Relaxed structures: amorphous Fe59B27Si14

A learned potential made each cell by melting and quenching, and DFT then relaxed it at 0 K.

A cell of the glass, with its volume free (B26Fe58Si14), relaxed in r2SCAN:
98
Lattice="9.9422 0 0 0 9.9422 0 0 0 9.9422" pbc="T T T"
Fe 2.399 2.841 0.038
B 3.172 4.899 0.04
Fe 1.125 5.331 0.018
B 9.187 4.259 0.248
Fe 0.435 1.422 0.301
B 9.193 8.453 0.428
B 2.73 8.365 0.599
Fe 7.259 4.891 0.772
Fe 8.207 2.499 0.898
Fe 9.127 6.412 0.93
B 0.584 3.385 0.964
Fe 4.791 8.877 1.043
Si 6.022 6.943 1.107
Fe 2.61 0.362 1.163
Si 6.511 0.622 1.308
Fe 3.557 6.602 1.308
Fe 5.883 2.815 1.361
Fe 8.767 0.036 1.666
Fe 0.915 8.266 1.762
Fe 2.382 4.573 1.994
B 1.027 6.12 2.013
B 0.741 0.533 2.134
B 8.735 7.998 2.212
Fe 5.175 4.995 2.327
B 9.528 1.957 2.395
Fe 1.596 2.377 2.417
Si 3.864 2.819 2.439
B 3.231 8.649 2.406
Fe 9.568 4.367 2.482
Fe 6.785 8.713 2.677
Si 7.352 3.887 2.949
Fe 4.759 0.525 2.983
Fe 7.479 6.363 2.955
Si 2.328 0.505 3.438
Fe 7.522 1.381 3.37
Fe 2.341 7.005 3.421
Fe 4.866 7.346 3.408
B 1.249 5.259 3.581
Fe 9.753 6.75 3.605
Fe 0.052 0.837 4.087
Fe 5.671 2.837 4.174
Fe 3.588 4.848 4.179
Fe 8.577 8.828 4.337
Fe 1.334 3.438 4.472
Fe 3.398 8.859 4.609
B 9.774 4.924 4.669
Si 5.889 5.239 4.684
Fe 3.46 2.296 4.815
Fe 8.774 2.927 4.76
Si 0.958 8.392 4.797
Si 6.863 7.449 4.997
Fe 6.222 9.86 4.954
B 3.463 6.888 5.151
B 8.223 0.625 5.448
B 4.241 0.459 5.6
Fe 1.601 5.844 5.599
Fe 1.974 0.567 5.704
B 0.46 2.011 5.8
B 2.848 4.084 5.929
B 5.141 1.806 6.021
Fe 9.279 6.747 6.139
Fe 4.902 8.042 6.235
Fe 7.078 2.132 6.419
B 1.969 2.665 6.351
Fe 4.934 3.912 6.505
Si 7.87 4.347 6.456
Fe 9.829 9.493 6.59
B 9.016 1.547 6.705
Fe 0.333 4.079 6.683
B 3.449 9.467 6.799
Fe 6.426 6.06 6.88
Fe 1.977 7.906 6.903
Si 3.951 6.009 6.983
Fe 7.526 8.557 7.076
Fe 5.453 0.118 7.45
Fe 3.431 1.7 7.502
B 5.458 2.208 7.729
B 0.891 6.027 7.71
B 1.98 9.899 7.659
Fe 0.878 1.709 7.859
Fe 2.417 4.324 7.934
Fe 8.701 2.694 8.414
Fe 8.972 5.156 8.396
Fe 9.556 7.536 8.537
Fe 6.671 3.893 8.581
Fe 5.289 7.775 8.636
Si 9.01 0.137 8.712
Fe 3.536 9.219 8.835
Si 6.917 1.35 8.911
Si 4.405 3.394 9.044
B 0.54 3.512 9.048
Si 7.308 6.634 8.966
Fe 2.63 6.854 8.955
B 2.347 0.946 9.173
Fe 4.987 5.55 9.242
Fe 1.115 9.131 9.363
Fe 7.189 9 9.611
Fe 4.623 1.202 9.856

A cell of the glass, with its volume free (B28Fe60Si14), relaxed in r2SCAN:
102
Lattice="10.0312 0 0 0 10.0312 0 0 0 10.0312" pbc="T T T"
B 1.826 5.465 0.001
B 6.214 8.176 0.081
B 3.285 9.364 0.056
Fe 1.123 10.011 0.214
Fe 5.227 10.008 0.192
B 1.14 2.012 0.258
Fe 2.246 7.573 0.533
Fe 2.437 3.592 0.642
Fe 9.962 6.325 0.609
Fe 9.894 3.851 0.729
B 7.968 3.296 0.84
Si 7.852 7.138 0.801
Fe 7.013 1.522 1.221
B 3.135 5.766 1.214
Fe 4.516 7.74 1.24
Si 8.93 0.032 1.281
Fe 4.582 2.432 1.648
Fe 4.986 4.982 1.732
Fe 7.669 5.125 1.785
Fe 2.989 0.253 1.922
Fe 6.918 8.914 1.894
Fe 0.583 1.537 2.122
B 6.523 3.397 2.055
Fe 1.442 5.211 2.203
Si 5.277 0.382 2.425
Fe 0.685 9.042 2.373
B 1.496 7.196 2.535
B 9.458 4.883 2.625
B 2.761 8.383 2.583
B 0.51 3.477 2.691
Si 6.347 6.773 2.785
B 8.684 8.614 2.788
Si 2.527 2.603 2.893
Fe 8.459 3.071 2.978
Fe 9.618 6.834 3.131
Fe 3.43 6.346 3.205
B 6.376 4.445 3.475
Fe 4.658 8.408 3.626
Fe 8.327 0.592 3.674
Fe 6.273 2.213 3.876
Fe 4.315 3.969 3.911
B 2.351 4.659 3.922
B 1.387 6.158 4.025
Fe 3.977 1.273 4.189
Fe 1.716 0.435 4.319
Fe 7.973 5.431 4.324
Si 0.232 2.186 4.392
Fe 1.995 8.014 4.484
Fe 7.477 8.036 4.452
Fe 0.31 4.493 4.583
Si 9.8 8.906 4.582
Si 6.073 9.922 4.569
Fe 5.356 6.02 4.825
B 3.85 7.454 5.234
Fe 2.33 3.253 5.402
Fe 8.324 2.749 5.493
B 4.402 2.753 5.632
Fe 9.835 6.693 5.562
Fe 2.613 5.814 5.699
Fe 6.26 3.991 5.805
Fe 3.6 9.481 5.837
Fe 9.934 0.679 6.135
B 4.106 4.36 6.115
Fe 7.593 0.384 6.205
Fe 5.436 1.222 6.262
Fe 5.614 8.22 6.26
B 1.817 0.194 6.406
Si 8.851 4.844 6.482
Fe 7.086 6.369 6.633
Si 8.495 8.329 6.63
B 0.996 5.009 6.665
Fe 0.947 8.397 6.717
B 3.154 7.689 6.825
Fe 3.071 1.646 6.999
B 6.943 2.363 6.968
Fe 0.335 3.021 6.999
Si 4.662 5.986 7.243
B 8.61 1.747 7.483
Fe 5.088 3.148 7.843
Fe 2.646 4.081 7.936
Si 4.687 0.168 8.041
Fe 1.977 6.528 8.125
Si 0.987 1.107 8.22
Fe 7.892 3.729 8.202
Fe 2.494 9.265 8.207
Fe 6.794 8.744 8.271
Fe 8.699 6.773 8.428
Fe 9.017 9.794 8.445
Fe 6.837 1.268 8.64
Fe 0.137 4.893 8.602
Fe 4.391 7.869 8.778
B 1.001 3.124 9.029
Fe 6.369 6.193 9.169
Si 0.451 8.112 9.159
Fe 3.14 1.48 9.548
Fe 3.99 5.446 9.475
Fe 9.057 1.835 9.684
B 5.237 1.972 9.711
B 4.189 3.371 9.769
B 8.239 5.061 9.825
Fe 6.228 3.801 9.988
B 7.326 9.768 10.019

A cell of the glass, with its volume free (B26Fe58Si14), relaxed in r2SCAN:
98
Lattice="9.9156 0 0 0 9.9156 0 0 0 9.9156" pbc="T T T"
Fe 8.433 0.126 0.058
Si 9.599 5.878 0.141
Fe 2.854 0.173 0.199
B 4.964 0.619 0.151
B 8.155 2.277 0.222
Fe 9.913 3.442 0.246
Si 6.991 6.248 0.202
Fe 2.408 7.407 0.801
Si 6.086 4.049 0.929
Fe 4.732 6.171 0.859
Fe 2.064 2.541 1.036
Fe 8.539 7.677 1.142
Fe 4.476 2.324 1.282
Fe 6.711 1.132 1.368
Fe 6.397 8.577 1.512
Si 3.283 4.433 1.592
B 0.5 7.19 1.652
Fe 0.688 9.454 1.724
Si 8.581 4.279 1.898
B 4.123 7.938 1.908
B 2.613 0.873 2.131
Fe 8.988 1.709 2.111
Fe 4.5 0.073 2.195
B 0.53 3.248 2.224
Fe 1.149 5.19 2.167
B 2.716 8.954 2.218
B 8.393 9.527 2.252
Fe 6.685 5.87 2.638
Fe 7.036 3.037 2.93
B 9.451 8.109 2.885
B 5.367 7.356 3.031
B 5.459 1.791 3.053
Fe 4.976 4.105 3.185
Fe 3.62 6.141 3.169
Fe 9.1 6.088 3.234
Si 0.993 1.765 3.509
Fe 1.497 7.546 3.465
Fe 3.479 2.165 3.642
B 5.696 8.987 3.598
Fe 7.512 8.141 3.728
Fe 7.195 0.675 3.905
Fe 2.297 0.063 3.968
Si 2.211 4.228 4.015
Fe 9.687 9.713 4.074
B 4.925 0.505 4.166
Fe 9.559 3.659 4.171
Fe 3.891 8.34 4.36
B 0.793 5.728 4.537
B 7.739 2.596 4.729
B 7.599 6.365 4.652
Fe 6.789 4.502 4.922
Fe 5.663 2.267 5.136
Fe 5.45 6.556 5.074
Fe 9.496 7.587 5.115
Fe 4.064 4.228 5.401
Fe 2.707 6.25 5.471
B 8.09 9.422 5.469
Fe 9.144 1.439 5.59
Fe 2.042 2.304 5.573
B 1.106 0.49 5.707
Fe 5.843 9.297 5.704
Fe 8.995 5.342 5.75
Si 1.843 8.452 5.763
Si 3.67 0.506 5.866
B 0.911 5.852 6.332
Fe 7.395 7.639 6.434
Si 0.226 3.299 6.527
Fe 7.696 3.127 6.725
B 4.287 5.901 6.782
Fe 4.009 8.031 7.001
Fe 9.642 9.371 7.015
B 5.885 2.056 7.126
Fe 7.312 0.481 7.31
Fe 3.831 2.481 7.267
Fe 5.541 4.202 7.256
Si 2.559 4.612 7.277
Si 7.518 5.459 7.431
Si 9.44 7.076 7.55
Fe 2.076 0.185 7.7
Fe 1.847 7.029 7.78
B 5.982 8.646 7.773
Fe 4.708 0.354 7.985
Fe 0.102 4.91 8.036
Fe 9.104 1.939 8.244
Fe 5.624 6.572 8.201
Fe 1.747 2.739 8.487
Fe 7.691 8.134 8.822
B 2.838 8.434 8.856
B 3.614 6.683 8.958
Fe 6.216 2.161 9.114
B 3.788 1.869 9.252
Fe 4.126 4.041 9.295
Fe 7.79 4.133 9.263
B 6.388 9.781 9.276
Fe 0.585 8.401 9.412
Fe 2.031 5.186 9.604
Si 0.7 0.951 9.655
Fe 4.736 8.384 9.667

A cell of the glass, with its volume free (B28Fe60Si14), relaxed in r2SCAN:
102
Lattice="10.0487 0 0 0 10.0487 0 0 0 10.0487" pbc="T T T"
Fe 8.089 7.152 0.121
Fe 2.971 5.5 0.209
Si 0.44 6.141 0.169
Fe 3.264 0.809 0.341
Si 0.842 2.274 0.349
Fe 2.473 8.093 0.266
Si 5.641 1.169 0.389
Fe 9.136 0.328 0.696
Fe 6.907 9.15 0.88
Fe 6.079 3.581 0.978
B 5.5 5.638 1.029
B 6.204 7.276 1.517
Si 8.549 3.789 1.712
Fe 0.013 8.168 1.676
Fe 4.544 9.187 1.651
Si 1.396 0.044 1.815
Fe 0.946 4.021 2.044
Fe 3.999 4.341 2.09
Fe 1.792 6.217 2.125
Fe 7.32 1.775 2.187
Fe 4.19 6.813 2.206
B 7.86 7.613 2.196
Si 2.581 2.433 2.294
Fe 9.391 5.926 2.278
Fe 7.016 5.637 2.421
B 6.25 0.055 2.585
Fe 4.869 1.747 2.556
Fe 10.006 1.809 2.736
Fe 2.5 8.406 3.028
Fe 8.366 9.686 3.026
Si 5.949 3.784 3.373
B 2.52 4.617 3.525
Fe 6.138 8.087 3.514
B 0.805 7.268 3.619
B 4.846 9.89 3.551
Fe 2.733 0.656 3.697
B 8.259 1.756 3.882
Fe 9.011 3.852 4.005
B 2.583 6.484 3.999
Fe 8.786 7.373 4.042
Fe 0.469 9.293 4.134
B 3.942 7.553 4.271
Fe 3.859 3.073 4.447
Fe 4.39 5.511 4.408
Fe 1.341 2.88 4.462
B 4.541 1.143 4.649
Fe 0.901 5.402 4.594
Fe 6.809 0.352 4.744
Fe 6.713 5.571 4.87
B 1.24 0.864 5.111
B 8.718 9.141 5.108
Fe 7.148 2.956 5.174
B 5.288 7.225 5.291
Fe 9.28 1.234 5.423
Fe 4.456 9.254 5.38
Si 2.263 8.883 5.616
Si 8.879 5.668 5.674
Fe 7.391 7.609 6.083
Fe 2.994 1.234 6.171
Si 5.041 4.105 6.225
Fe 5.535 1.701 6.298
Fe 2.906 6.263 6.257
Fe 0.164 7.644 6.322
Fe 9.746 3.673 6.434
Si 2.2 3.768 6.389
B 0.995 1.997 6.48
B 0.824 5.515 6.721
B 5.4 8.237 6.698
B 6.197 9.822 6.817
Fe 8.355 9.603 7.026
Fe 0.766 10.042 7.044
Fe 7.285 4.6 7.141
Fe 5.341 6.273 7.129
Si 7.837 2.199 7.189
B 4.112 2.518 7.467
Fe 3.782 8.219 7.909
B 8.286 7.678 8.043
Fe 4.634 0.517 8.134
Fe 3.557 4.381 8.059
Fe 9.26 5.837 8.084
B 1.778 8.537 8.063
B 2.685 10.021 8.085
Fe 9.869 1.931 8.26
B 7.123 6.38 8.31
Fe 1.738 6.509 8.299
Fe 2.323 2.023 8.379
B 8.856 3.758 8.38
Fe 6.359 8.41 8.389
B 3.777 6.323 8.465
Fe 5.887 2.888 8.57
B 9.362 0.088 8.708
Fe 7.081 0.676 8.726
Fe 0.98 4.168 8.653
Fe 10.038 8.166 8.948
Si 5.508 5.093 9.092
B 8.155 9.046 9.225
Fe 1.192 0.055 9.543
B 4.555 9.227 9.638
Fe 7.793 4.837 9.805
Fe 8.128 2.411 9.938
Fe 4.993 7.271 9.907
Si 3.817 3.135 10.042
